Relaxed structures from a DFT study of CH2CCCCH adsorbed on Mo(110)

They can include metastable forms and reference structures, such as a clean host or a free molecule. Learned potentials proposed many of the starting structures, and made any amorphous part.

A slab (C5H3Mo64), relaxed in rev-vdW-DF2 with the first 32 atoms held:
72
Lattice="10.9074 0 0 -3.6358 10.2836 0 0 0 22.5" pbc="T T F"
Mo 0 0 6
Mo 2.727 0 6
Mo 5.454 0 6
Mo 8.181 0 6
Mo -0.909 2.571 6
Mo 1.818 2.571 6
Mo 4.545 2.571 6
Mo 7.272 2.571 6
Mo -1.818 5.142 6
Mo 0.909 5.142 6
Mo 3.636 5.142 6
Mo 6.363 5.142 6
Mo -2.727 7.713 6
Mo 0 7.713 6
Mo 2.727 7.713 6
Mo 5.454 7.713 6
Mo 0.909 1.285 8.226
Mo 3.636 1.285 8.226
Mo 6.363 1.285 8.226
Mo 9.089 1.285 8.226
Mo 0 3.856 8.226
Mo 2.727 3.856 8.226
Mo 5.454 3.856 8.226
Mo 8.181 3.856 8.226
Mo -0.909 6.427 8.226
Mo 1.818 6.427 8.226
Mo 4.545 6.427 8.226
Mo 7.272 6.427 8.226
Mo -1.818 8.998 8.226
Mo 0.909 8.998 8.226
Mo 3.636 8.998 8.226
Mo 6.363 8.998 8.226
Mo 7.279 2.563 10.444
Mo 0.901 5.114 10.437
Mo 5.466 7.74 10.435
Mo 0.008 0.011 10.462
Mo 2.723 0.005 10.454
Mo 8.191 0.007 10.451
Mo 1.818 2.563 10.466
Mo 4.543 2.576 10.474
Mo 9.998 2.562 10.461
Mo 3.613 5.145 10.496
Mo 9.081 5.142 10.455
Mo 6.359 5.156 10.465
Mo -2.719 7.716 10.454
Mo -0.006 7.707 10.465
Mo 2.737 7.709 10.496
Mo 1.826 10.275 10.478
Mo 0.935 1.32 12.603
Mo 3.636 1.296 12.604
Mo 6.36 1.259 12.605
Mo 9.071 1.257 12.599
Mo 5.473 3.766 12.615
Mo 8.18 3.819 12.585
Mo 0.022 3.861 12.571
Mo -0.965 6.428 12.618
Mo 7.298 6.379 12.644
Mo -1.813 8.998 12.601
Mo 6.365 9.02 12.569
Mo 0.857 9.052 12.646
Mo 2.795 3.906 12.741
Mo 1.673 6.395 12.669
Mo 4.678 6.509 12.69
Mo 3.605 8.991 12.718
C 3.167 5.698 14.149
C 3.136 7.137 14.131
C 4.402 4.944 14.185
C 2.07 8.083 14.172
C 5.532 5.712 14.71
H 6.481 5.188 14.897
H 1.547 8.241 15.13
H 5.302 6.469 15.472

A slab (C5H3Mo64), relaxed in rev-vdW-DF2 with the first 32 atoms held:
72
Lattice="10.9074 0 0 -3.6358 10.2836 0 0 0 22.5" pbc="T T F"
Mo 0 0 6
Mo 2.727 0 6
Mo 5.454 0 6
Mo 8.181 0 6
Mo -0.909 2.571 6
Mo 1.818 2.571 6
Mo 4.545 2.571 6
Mo 7.272 2.571 6
Mo -1.818 5.142 6
Mo 0.909 5.142 6
Mo 3.636 5.142 6
Mo 6.363 5.142 6
Mo -2.727 7.713 6
Mo 0 7.713 6
Mo 2.727 7.713 6
Mo 5.454 7.713 6
Mo 0.909 1.285 8.226
Mo 3.636 1.285 8.226
Mo 6.363 1.285 8.226
Mo 9.089 1.285 8.226
Mo 0 3.856 8.226
Mo 2.727 3.856 8.226
Mo 5.454 3.856 8.226
Mo 8.181 3.856 8.226
Mo -0.909 6.427 8.226
Mo 1.818 6.427 8.226
Mo 4.545 6.427 8.226
Mo 7.272 6.427 8.226
Mo -1.818 8.998 8.226
Mo 0.909 8.998 8.226
Mo 3.636 8.998 8.226
Mo 6.363 8.998 8.226
Mo 9.983 2.55 10.443
Mo 0.026 7.73 10.435
Mo 2.732 7.736 10.437
Mo 2.728 0.004 10.455
Mo 5.455 0.01 10.462
Mo 1.819 2.563 10.456
Mo 4.539 2.576 10.465
Mo 7.266 2.555 10.452
Mo -1.811 5.128 10.486
Mo 0.911 5.146 10.492
Mo 6.372 5.13 10.48
Mo 3.627 5.162 10.459
Mo -2.72 7.713 10.472
Mo 5.451 7.714 10.453
Mo 4.541 10.28 10.466
Mo 7.271 10.277 10.454
Mo 0.908 1.264 12.601
Mo 3.63 1.26 12.617
Mo 6.386 1.318 12.592
Mo 9.094 1.277 12.586
Mo 0.014 3.741 12.634
Mo 5.457 3.867 12.606
Mo 4.536 6.415 12.594
Mo 7.209 6.438 12.645
Mo -1.851 9.017 12.609
Mo 0.907 8.989 12.577
Mo 3.614 8.974 12.585
Mo 6.362 8.985 12.609
Mo 2.788 3.76 12.716
Mo 8.188 3.874 12.698
Mo 1.829 6.406 12.693
Mo -0.929 6.522 12.674
C -1.13 4.884 14.141
C 0.211 5.303 14.219
C 8.523 5.574 14.172
C 1.566 4.953 14.264
C 2.396 4.016 14.957
H 8.192 5.997 15.135
H 3.348 4.389 15.348
H 1.924 3.235 15.563

A slab (C5H3Mo64), relaxed in rev-vdW-DF2 with the first 32 atoms held:
72
Lattice="10.9074 0 0 -3.6358 10.2836 0 0 0 22.5" pbc="T T F"
Mo 0 0 6
Mo 2.727 0 6
Mo 5.454 0 6
Mo 8.181 0 6
Mo -0.909 2.571 6
Mo 1.818 2.571 6
Mo 4.545 2.571 6
Mo 7.272 2.571 6
Mo -1.818 5.142 6
Mo 0.909 5.142 6
Mo 3.636 5.142 6
Mo 6.363 5.142 6
Mo -2.727 7.713 6
Mo 0 7.713 6
Mo 2.727 7.713 6
Mo 5.454 7.713 6
Mo 0.909 1.285 8.226
Mo 3.636 1.285 8.226
Mo 6.363 1.285 8.226
Mo 9.089 1.285 8.226
Mo 0 3.856 8.226
Mo 2.727 3.856 8.226
Mo 5.454 3.856 8.226
Mo 8.181 3.856 8.226
Mo -0.909 6.427 8.226
Mo 1.818 6.427 8.226
Mo 4.545 6.427 8.226
Mo 7.272 6.427 8.226
Mo -1.818 8.998 8.226
Mo 0.909 8.998 8.226
Mo 3.636 8.998 8.226
Mo 6.363 8.998 8.226
Mo 1.833 2.592 10.443
Mo 5.433 7.7 10.437
Mo 4.537 10.254 10.435
Mo 2.735 0.001 10.456
Mo -0.894 2.569 10.487
Mo 4.55 2.574 10.454
Mo 7.273 2.564 10.472
Mo -1.803 5.137 10.48
Mo 3.638 5.147 10.466
Mo 6.361 5.143 10.453
Mo 0.922 5.152 10.452
Mo -0.007 7.716 10.465
Mo 2.718 7.708 10.462
Mo 8.158 7.714 10.459
Mo 1.815 10.281 10.455
Mo 7.268 10.281 10.492
Mo 1.022 1.31 12.634
Mo 3.655 1.293 12.601
Mo 6.334 1.31 12.609
Mo 2.737 3.855 12.585
Mo 5.466 3.861 12.609
Mo 8.151 3.912 12.645
Mo -0.917 6.421 12.606
Mo 1.795 6.394 12.592
Mo 7.281 6.439 12.594
Mo 4.56 6.456 12.585
Mo 0.931 9.012 12.617
Mo 3.643 9.003 12.577
Mo 8.994 1.273 12.674
Mo -0.013 3.843 12.698
Mo -1.707 8.973 12.716
Mo 6.386 8.994 12.693
C -0.437 2.007 14.143
C 10.522 0.603 14.22
C 9.403 2.961 14.172
C -3.239 9.726 14.265
C -2.08 9.255 14.956
H 8.893 3.135 15.135
H -2.117 8.232 15.342
H -1.499 9.956 15.566

A slab (C5H3Mo64), relaxed in rev-vdW-DF2 with the first 32 atoms held:
72
Lattice="10.9074 0 0 -3.6358 10.2836 0 0 0 22.5" pbc="T T F"
Mo 0 0 6
Mo 2.727 0 6
Mo 5.454 0 6
Mo 8.181 0 6
Mo -0.909 2.571 6
Mo 1.818 2.571 6
Mo 4.545 2.571 6
Mo 7.272 2.571 6
Mo -1.818 5.142 6
Mo 0.909 5.142 6
Mo 3.636 5.142 6
Mo 6.363 5.142 6
Mo -2.727 7.713 6
Mo 0 7.713 6
Mo 2.727 7.713 6
Mo 5.454 7.713 6
Mo 0.909 1.285 8.226
Mo 3.636 1.285 8.226
Mo 6.363 1.285 8.226
Mo 9.089 1.285 8.226
Mo 0 3.856 8.226
Mo 2.727 3.856 8.226
Mo 5.454 3.856 8.226
Mo 8.181 3.856 8.226
Mo -0.909 6.427 8.226
Mo 1.818 6.427 8.226
Mo 4.545 6.427 8.226
Mo 7.272 6.427 8.226
Mo -1.818 8.998 8.226
Mo 0.909 8.998 8.226
Mo 3.636 8.998 8.226
Mo 6.363 8.998 8.226
Mo 1.829 2.566 10.449
Mo 9.992 2.556 10.432
Mo 6.347 5.117 10.43
Mo 2.74 7.71 10.447
Mo 7.267 10.282 10.444
Mo 2.721 0.009 10.453
Mo 5.465 0.004 10.466
Mo 4.543 2.563 10.459
Mo 7.273 2.558 10.46
Mo 3.629 5.144 10.463
Mo 9.078 5.138 10.496
Mo 0.893 5.157 10.501
Mo -2.725 7.709 10.491
Mo 0.012 7.72 10.46
Mo 5.452 7.71 10.468
Mo 4.548 10.275 10.459
Mo 0.921 1.293 12.616
Mo 3.643 1.291 12.602
Mo 6.399 1.324 12.587
Mo 9.106 1.289 12.584
Mo 2.821 3.793 12.629
Mo 5.46 3.876 12.585
Mo 4.505 6.42 12.621
Mo 0.949 8.993 12.562
Mo 3.623 8.97 12.609
Mo 6.305 9.048 12.621
Mo -1.865 9.08 12.613
Mo 0.109 3.758 12.652
Mo 8.255 3.917 12.686
Mo 1.821 6.352 12.675
Mo 7.146 6.467 12.699
Mo -0.88 6.62 12.777
C -1.031 4.863 14.067
C 0.322 5.391 14.183
C 8.598 5.523 14.153
C 8.388 6.911 14.357
C -1.531 7.862 14.722
H -1.87 8.927 14.828
H 0.77 5.572 15.172
H -0.738 7.636 15.443

A slab (C5H3Mo64), relaxed in rev-vdW-DF2 with the first 32 atoms held:
72
Lattice="10.9074 0 0 -3.6358 10.2836 0 0 0 22.5" pbc="T T F"
Mo 0 0 6
Mo 2.727 0 6
Mo 5.454 0 6
Mo 8.181 0 6
Mo -0.909 2.571 6
Mo 1.818 2.571 6
Mo 4.545 2.571 6
Mo 7.272 2.571 6
Mo -1.818 5.142 6
Mo 0.909 5.142 6
Mo 3.636 5.142 6
Mo 6.363 5.142 6
Mo -2.727 7.713 6
Mo 0 7.713 6
Mo 2.727 7.713 6
Mo 5.454 7.713 6
Mo 0.909 1.285 8.226
Mo 3.636 1.285 8.226
Mo 6.363 1.285 8.226
Mo 9.089 1.285 8.226
Mo 0 3.856 8.226
Mo 2.727 3.856 8.226
Mo 5.454 3.856 8.226
Mo 8.181 3.856 8.226
Mo -0.909 6.427 8.226
Mo 1.818 6.427 8.226
Mo 4.545 6.427 8.226
Mo 7.272 6.427 8.226
Mo -1.818 8.998 8.226
Mo 0.909 8.998 8.226
Mo 3.636 8.998 8.226
Mo 6.363 8.998 8.226
Mo 9.983 2.546 10.435
Mo 6.35 5.128 10.435
Mo 0.018 7.735 10.431
Mo 2.742 7.731 10.434
Mo 2.72 0.012 10.453
Mo 5.458 0.015 10.465
Mo 1.822 2.559 10.464
Mo 4.527 2.572 10.472
Mo 7.263 2.567 10.471
Mo 0.915 5.143 10.471
Mo 3.621 5.139 10.475
Mo 9.08 5.13 10.479
Mo -2.715 7.709 10.489
Mo 5.45 7.71 10.466
Mo 4.545 10.278 10.464
Mo 7.274 10.274 10.464
Mo 0.923 1.244 12.626
Mo 3.603 1.29 12.606
Mo 6.394 1.33 12.587
Mo 9.099 1.279 12.587
Mo 0.019 3.723 12.591
Mo 5.447 3.893 12.598
Mo 4.561 6.429 12.605
Mo 0.913 8.977 12.553
Mo 3.617 8.974 12.601
Mo 6.285 9.052 12.626
Mo 2.811 3.837 12.725
Mo 8.232 3.957 12.704
Mo 1.828 6.348 12.688
Mo -0.808 6.519 12.657
Mo 7.176 6.46 12.685
Mo -1.878 8.96 12.672
C -1.054 4.884 14.129
C 0.322 5.267 14.126
C 8.673 5.724 14.081
C -2.285 7.179 14.187
C 1.699 5.174 14.606
H 2.026 4.135 14.883
H -2.216 7.682 15.161
H 2.058 5.874 15.378
